Relaxed crystal structures

Hf4Sn3Te3S8 (P3), relaxed in r2SCAN+rVV10:
{"group": "P3", "cell": {"a": 7.232, "c": 11.445}, "sites": [["Hf", "1a", 0, 0, 0], ["Hf", "3d", 0.5, 0, -0.0001], ["S", "1c", "2/3", "1/3", 0.1275], ["S", "3d", 0.1677, 0.3334, 0.1267], ["S", "1b", "1/3", "2/3", 0.8736], ["S", "3d", 0.8323, 0.6666, 0.8743], ["Sn", "3d", 0.336, 0.0041, 0.4253], ["Te", "3d", 0.6648, -0.0039, 0.5705]]}

Hf5Sn2Te2S10 (C2/m), relaxed in r2SCAN+rVV10:
{"group": "C2/m", "cell": {"a": 43.548, "b": 3.709, "c": 5.92, "beta": 96.21}, "sites": [["Hf", "2a", 0, 0, 0], ["Hf", "4i", 0.5724, 0, 0.0622], ["Hf", "4i", 0.1444, 0, 0.1513], ["S", "4i", 0.5235, 0, 0.261], ["S", "4i", 0.0947, 0, 0.3292], ["S", "4i", 0.6656, 0, 0.4152], ["S", "4i", 0.0489, 0, 0.8018], ["S", "4i", 0.6223, 0, 0.8809], ["Te", "4i", 0.2016, 0, 0.9224], ["Sn", "4i", 0.721, 0, 0.2781]]}

Hf5Sn2Te2S10 (C2/m), no spin, relaxed in r2SCAN+rVV10:
{"group": "C2/m", "cell": {"a": 13.121, "b": 3.707, "c": 20.438, "beta": 88.99}, "sites": [["Hf", "2a", 0, 0, 0], ["Hf", "4i", 0.6136, 0, 0.8637], ["Hf", "4i", 0.2343, 0, 0.7305], ["S", "4i", 0.6326, 0, 0.9873], ["S", "4i", 0.2473, 0, 0.8527], ["S", "4i", 0.8643, 0, 0.7161], ["S", "4i", 0.9813, 0, 0.8765], ["S", "4i", 0.5991, 0, 0.7411], ["Te", "4i", 0.1924, 0, 0.5893], ["Sn", "4i", 0.8589, 0, 0.5873]]}

Hf5Sn2Te2S10 (C2/m), relaxed in r2SCAN+rVV10:
{"group": "C2/m", "cell": {"a": 43.781, "b": 3.72, "c": 5.838, "beta": 96.81}, "sites": [["Hf", "2a", 0, 0, 0], ["Hf", "4i", 0.5721, 0, 0.072], ["Hf", "4i", 0.1435, 0, 0.1791], ["S", "4i", 0.5231, 0, 0.2664], ["S", "4i", 0.0936, 0, 0.3457], ["S", "4i", 0.6641, 0, 0.4406], ["S", "4i", 0.049, 0, 0.8057], ["S", "4i", 0.6227, 0, 0.9016], ["Te", "4i", 0.2054, 0, 1.004], ["Sn", "4i", 0.7204, 0, 0.665]]}

Hf5Sn2Te2S10 (C2/m), no spin, relaxed in r2SCAN+rVV10:
{"group": "C2/m", "cell": {"a": 16.141, "b": 3.715, "c": 16.068, "beta": 93.84}, "sites": [["Hf", "2a", 0, 0, 0], ["Hf", "4i", 0.3594, 0, 0.8551], ["Hf", "4i", 0.7284, 0, 0.7012], ["S", "4i", 0.5156, 0, 0.8931], ["S", "4i", 0.8812, 0, 0.75], ["S", "4i", 0.2593, 0, 0.5983], ["S", "4i", 0.8443, 0, 0.9622], ["S", "4i", 0.207, 0, 0.8075], ["Te", "4i", 0.5539, 0, 0.6501], ["Sn", "4i", 0.1093, 0, 0.5277]]}

Zr5Sn2Te2S10 (Cm), relaxed in r2SCAN+rVV10:
{"group": "Cm", "cell": {"a": 44.466, "b": 3.749, "c": 5.851, "beta": 93.23}, "sites": [["Zr", "2a", 0, 0, 0], ["Zr", "2a", 0.5715, 0, 1.0335], ["Zr", "2a", 0.1425, 0, 0.0944], ["Zr", "2a", 0.4285, 0, -0.0369], ["Zr", "2a", 0.8576, 0, 0.8884], ["S", "2a", 0.5228, 0, 0.2548], ["S", "2a", 0.0931, 0, 0.2948], ["S", "2a", 0.6628, 0, 0.357], ["S", "2a", 0.0477, 0, 0.7785], ["S", "2a", 0.6203, 0, 0.829], ["S", "2a", 0.4765, 0, 0.7435], ["S", "2a", 0.9068, 0, 0.6978], ["S", "2a", 0.3369, 0, 0.632], ["S", "2a", 0.9512, 0, 0.2187], ["S", "2a", 0.3779, 0, 0.1556], ["Te", "2a", 0.1987, 0, 0.8425], ["Te", "2a", 0.7961, 0, 0.0903], ["Sn", "2a", 0.7164, 0, 0.1933], ["Sn", "2a", 0.283, 0, 0.4395]]}

Zr5Sn2Te2S10 (Pm), no spin, relaxed in r2SCAN+rVV10:
{"group": "Pm", "cell": {"a": 22.015, "b": 3.75, "c": 5.846, "beta": 91.03}, "sites": [["Zr", "1a", 0, 0, 0], ["Zr", "1b", 0.1441, 0.5, 1.0122], ["Zr", "1a", 0.2875, 0, 0.0513], ["Zr", "1b", 0.8558, 0.5, -0.0153], ["Zr", "1a", 0.713, 0, 0.9295], ["S", "1b", 0.0465, 0.5, 0.2483], ["S", "1a", 0.1884, 0, 0.2672], ["S", "1b", 0.3293, 0.5, 0.3071], ["S", "1a", 0.0966, 0, 0.7642], ["S", "1b", 0.2428, 0.5, 0.7929], ["S", "1b", 0.9528, 0.5, 0.7506], ["S", "1a", 0.8124, 0, 0.7252], ["S", "1b", 0.671, 0.5, 0.6813], ["S", "1a", 0.9019, 0, 0.2336], ["S", "1b", 0.7541, 0.5, 0.1919], ["Te", "1a", 0.4008, 0, 0.782], ["Te", "1a", 0.5894, 0, 0.151], ["Sn", "1b", 0.4371, 0.5, 0.1273], ["Sn", "1b", 0.561, 0.5, 0.5018]]}

Hf5Sn2Te2Se10 (Pm), relaxed in r2SCAN+rVV10:
{"group": "Pm", "cell": {"a": 22.294, "b": 3.819, "c": 6.148, "beta": 91.13}, "sites": [["Hf", "1a", 0, 0, 0], ["Hf", "1b", 0.1454, 0.5, 0.0148], ["Hf", "1a", 0.2911, 0, 0.0439], ["Hf", "1b", 0.8546, 0.5, 0.9828], ["Hf", "1a", 0.7099, 0, 0.9398], ["Se", "1b", 0.0469, 0.5, 0.256], ["Se", "1a", 0.191, 0, 0.2732], ["Se", "1b", 0.3329, 0.5, 0.3087], ["Se", "1a", 0.0976, 0, 0.7586], ["Se", "1b", 0.2447, 0.5, 0.7829], ["Se", "1b", 0.9526, 0.5, 0.7432], ["Se", "1a", 0.8099, 0, 0.7202], ["Se", "1b", 0.667, 0.5, 0.6872], ["Se", "1a", 0.901, 0, 0.2398], ["Se", "1b", 0.7524, 0.5, 0.2052], ["Te", "1a", 0.4008, 0, 0.7861], ["Te", "1a", 0.5901, 0, 0.1521], ["Sn", "1b", 0.4404, 0.5, 0.1052], ["Sn", "1b", 0.5569, 0.5, 0.4748]]}

Hf5Sn2Te2Se10 (Pm), no spin, relaxed in r2SCAN+rVV10:
{"group": "Pm", "cell": {"a": 22.252, "b": 3.819, "c": 6.162, "beta": 87.13}, "sites": [["Hf", "1a", 0, 0, 0], ["Hf", "1b", 0.1458, 0.5, 0.9766], ["Hf", "1a", 0.2914, 0, 0.9676], ["Hf", "1b", 0.8542, 0.5, 0.0183], ["Hf", "1a", 0.7088, 0, 0.0114], ["Se", "1b", 0.0462, 0.5, 0.2433], ["Se", "1a", 0.1908, 0, 0.2234], ["Se", "1b", 0.334, 0.5, 0.2166], ["Se", "1a", 0.0969, 0, 0.7337], ["Se", "1b", 0.2439, 0.5, 0.7181], ["Se", "1b", 0.9517, 0.5, 0.7552], ["Se", "1a", 0.8087, 0, 0.7678], ["Se", "1b", 0.6661, 0.5, 0.7676], ["Se", "1a", 0.8997, 0, 0.2638], ["Se", "1b", 0.7505, 0.5, 0.2649], ["Te", "1a", 0.399, 0, 0.6763], ["Te", "1a", 0.5871, 0, 0.2511], ["Sn", "1b", 0.4433, 0.5, 0.9804], ["Sn", "1b", 0.5581, 0.5, 0.5807]]}

Zr5Sn2Te3S9 (Pm), no spin, relaxed in r2SCAN+rVV10:
{"group": "Pm", "cell": {"a": 22.067, "b": 3.78, "c": 6.074, "beta": 90.53}, "sites": [["Zr", "1a", 0, 0, 0], ["Zr", "1b", 0.1426, 0.5, 0.0263], ["Zr", "1a", 0.2867, 0, 0.0521], ["Zr", "1b", 0.8566, 0.5, 0.9809], ["Zr", "1a", 0.7149, 0, 0.9174], ["S", "1b", 0.0441, 0.5, 0.2441], ["S", "1a", 0.1861, 0, 0.2656], ["S", "1a", 0.0977, 0, 0.7809], ["S", "1b", 0.2431, 0.5, 0.8167], ["S", "1b", 0.9547, 0.5, 0.7594], ["S", "1a", 0.8153, 0, 0.7283], ["S", "1b", 0.6734, 0.5, 0.6796], ["S", "1a", 0.9008, 0, 0.2217], ["S", "1b", 0.7539, 0.5, 0.1723], ["Te", "1b", 0.331, 0.5, 0.3724], ["Te", "1a", 0.4039, 0, 0.8126], ["Te", "1a", 0.5943, 0, 0.1522], ["Sn", "1b", 0.4438, 0.5, 0.1347], ["Sn", "1b", 0.5657, 0.5, 0.4884]]}

Hf5Sn2Te3Se9 (Pm), relaxed in r2SCAN+rVV10:
{"group": "Pm", "cell": {"a": 22.365, "b": 3.839, "c": 6.255, "beta": 91.12}, "sites": [["Hf", "1a", 0, 0, 0], ["Hf", "1b", 0.1443, 0.5, 0.0205], ["Hf", "1a", 0.2904, 0, 0.042], ["Hf", "1b", 0.8553, 0.5, 0.9813], ["Hf", "1a", 0.7114, 0, 0.935], ["Se", "1b", 0.0459, 0.5, 0.2538], ["Se", "1a", 0.1897, 0, 0.2708], ["Se", "1a", 0.0977, 0, 0.7654], ["Se", "1b", 0.2442, 0.5, 0.7936], ["Se", "1b", 0.9533, 0.5, 0.7473], ["Se", "1a", 0.8116, 0, 0.7221], ["Se", "1b", 0.6688, 0.5, 0.6873], ["Se", "1a", 0.901, 0, 0.2345], ["Se", "1b", 0.7531, 0.5, 0.1969], ["Te", "1b", 0.3349, 0.5, 0.345], ["Te", "1a", 0.4017, 0, 0.8003], ["Te", "1a", 0.5934, 0, 0.1523], ["Sn", "1b", 0.4444, 0.5, 0.1068], ["Sn", "1b", 0.5602, 0.5, 0.4677]]}

Hf5Sn2Te3Se9 (Pm), relaxed in r2SCAN:
{"group": "Pm", "cell": {"a": 22.607, "b": 3.862, "c": 6.524, "beta": 91.24}, "sites": [["Hf", "1a", 0, 0, 0], ["Hf", "1b", 0.1436, 0.5, 0.0323], ["Hf", "1a", 0.2887, 0, 0.0653], ["Hf", "1b", 0.8561, 0.5, 0.9689], ["Hf", "1a", 0.7131, 0, 0.9102], ["Se", "1b", 0.0443, 0.5, 0.246], ["Se", "1a", 0.1875, 0, 0.2751], ["Se", "1a", 0.0989, 0, 0.7852], ["Se", "1b", 0.2444, 0.5, 0.8246], ["Se", "1b", 0.9554, 0.5, 0.7548], ["Se", "1a", 0.8143, 0, 0.7177], ["Se", "1b", 0.6711, 0.5, 0.6732], ["Se", "1a", 0.9002, 0, 0.2146], ["Se", "1b", 0.7534, 0.5, 0.164], ["Te", "1b", 0.3333, 0.5, 0.358], ["Te", "1a", 0.3979, 0, 0.8302], ["Te", "1a", 0.5974, 0, 0.1327], ["Sn", "1b", 0.4406, 0.5, 0.1222], ["Sn", "1b", 0.5663, 0.5, 0.4343]]}

Hf5Sn2Te3Se9 (Cm), relaxed in r2SCAN+rVV10:
{"group": "Cm", "cell": {"a": 43.589, "b": 3.853, "c": 6.423, "beta": 100.02}, "sites": [["Hf", "2a", 0, 0, 0], ["Hf", "2a", 0.5751, 0, 0.0955], ["Hf", "2a", 0.1505, 0, 0.1966], ["Hf", "2a", 0.4248, 0, 0.912], ["Hf", "2a", 0.8497, 0, 0.8146], ["Se", "2a", 0.5243, 0, 0.2719], ["Se", "2a", 0.0989, 0, 0.3665], ["Se", "2a", 0.051, 0, 0.8231], ["Se", "2a", 0.627, 0, 0.9277], ["Se", "2a", 0.4754, 0, 0.7304], ["Se", "2a", 0.9004, 0, 0.6401], ["Se", "2a", 0.3245, 0, 0.55], ["Se", "2a", 0.9495, 0, 0.1813], ["Se", "2a", 0.3742, 0, 0.0885], ["Te", "2a", 0.6761, 0, 0.5124], ["Te", "2a", 0.2064, 0, 1.0046], ["Te", "2a", 0.7969, 0, 0.0408], ["Sn", "2a", 0.7317, 0, 0.3195], ["Sn", "2a", 0.2713, 0, 0.7275]]}

Hf5Sn2Te3Se9 (Cm), relaxed in r2SCAN+rVV10:
{"group": "Cm", "cell": {"a": 14.782, "b": 3.848, "c": 18.785, "beta": 96.39}, "sites": [["Hf", "2a", 0, 0, 0], ["Hf", "2a", 0.3687, 0, 0.8505], ["Hf", "2a", 0.7401, 0, 0.6982], ["Hf", "2a", 0.6328, 0, 0.149], ["Hf", "2a", 0.2596, 0, 0.3021], ["Se", "2a", 0.5415, 0, 0.9091], ["Se", "2a", 0.9114, 0, 0.7611], ["Se", "2a", 0.8268, 0, 0.941], ["Se", "2a", 0.1981, 0, 0.787], ["Se", "2a", 0.4588, 0, 0.0904], ["Se", "2a", 0.0892, 0, 0.2383], ["Se", "2a", 0.7163, 0, 0.3927], ["Se", "2a", 0.1732, 0, 0.0579], ["Se", "2a", 0.8022, 0, 0.2111], ["Te", "2a", 0.2936, 0, 0.5957], ["Te", "2a", 0.5511, 0, 0.6397], ["Te", "2a", 0.4501, 0, 0.3565], ["Sn", "2a", 0.1022, 0, 0.5378], ["Sn", "2a", 0.8933, 0, 0.4558]]}

Hf5Sn2Te3S9 (Cm), relaxed in r2SCAN:
{"group": "Cm", "cell": {"a": 15.769, "b": 3.767, "c": 18.056, "beta": 97.34}, "sites": [["Hf", "2a", 0, 0, 0], ["Hf", "2a", 0.3681, 0, 0.8544], ["Hf", "2a", 0.74, 0, 0.7049], ["Hf", "2a", 0.6365, 0, 0.1432], ["Hf", "2a", 0.2641, 0, 0.2922], ["S", "2a", 0.5246, 0, 0.9079], ["S", "2a", 0.8951, 0, 0.7646], ["S", "2a", 0.8427, 0, 0.9459], ["S", "2a", 0.2135, 0, 0.7928], ["S", "2a", 0.4774, 0, 0.0915], ["S", "2a", 0.1097, 0, 0.234], ["S", "2a", 0.7385, 0, 0.3828], ["S", "2a", 0.158, 0, 0.0508], ["S", "2a", 0.7902, 0, 0.1996], ["Te", "2a", 0.2842, 0, 0.5942], ["Te", "2a", 0.5579, 0, 0.6508], ["Te", "2a", 0.4479, 0, 0.3393], ["Sn", "2a", 0.101, 0, 0.5421], ["Sn", "2a", 0.8994, 0, 0.4456]]}

Hf5Sn2Te4S8 (C2/m), relaxed in r2SCAN+rVV10:
{"group": "C2/m", "cell": {"a": 14.938, "b": 3.784, "c": 18.108, "beta": 95.16}, "sites": [["Hf", "2a", 0, 0, 0], ["Hf", "4i", 0.3642, 0, 0.859], ["Hf", "4i", 0.7373, 0, 0.7117], ["S", "4i", 0.5287, 0, 0.9091], ["S", "4i", 0.8977, 0, 0.7709], ["S", "4i", 0.8355, 0, 0.9502], ["S", "4i", 0.2044, 0, 0.7989], ["Te", "4i", 0.2897, 0, 0.6028], ["Te", "4i", 0.5488, 0, 0.658], ["Sn", "4i", 0.0985, 0, 0.5502]]}

Hf5Sn2Te4S8 (C2/m), relaxed in r2SCAN+rVV10:
{"group": "C2/m", "cell": {"a": 42.583, "b": 3.788, "c": 6.535, "beta": 96.48}, "sites": [["Hf", "2a", 0, 0, 0], ["Hf", "4i", 0.5731, 0, 0.1019], ["Hf", "4i", 0.1465, 0, 0.2002], ["S", "4i", 0.5205, 0, 0.2464], ["S", "4i", 0.0938, 0, 0.3449], ["S", "4i", 0.0526, 0, 0.8543], ["S", "4i", 0.6263, 0, 0.9621], ["Te", "4i", 0.6709, 0, 0.5108], ["Te", "4i", 0.2039, 0, 0.996], ["Sn", "4i", 0.728, 0, 0.3034]]}

Hf5Sn2Te4S8 (C2/m), relaxed in r2SCAN+rVV10:
{"group": "C2/m", "cell": {"a": 14.781, "b": 3.774, "c": 19.347, "beta": 74.52}, "sites": [["Hf", "2a", 0, 0, 0], ["Hf", "4i", 0.4291, 0, 0.8621], ["Hf", "4i", 0.8693, 0, 0.7183], ["S", "4i", 0.5714, 0, 0.9124], ["S", "4i", 0.0036, 0, 0.7769], ["S", "4i", 0.8577, 0, 0.9499], ["S", "4i", 0.2962, 0, 0.8025], ["Te", "4i", 0.4706, 0, 0.6121], ["Te", "4i", 0.7023, 0, 0.6677], ["Sn", "4i", 0.3, 0, 0.5631]]}
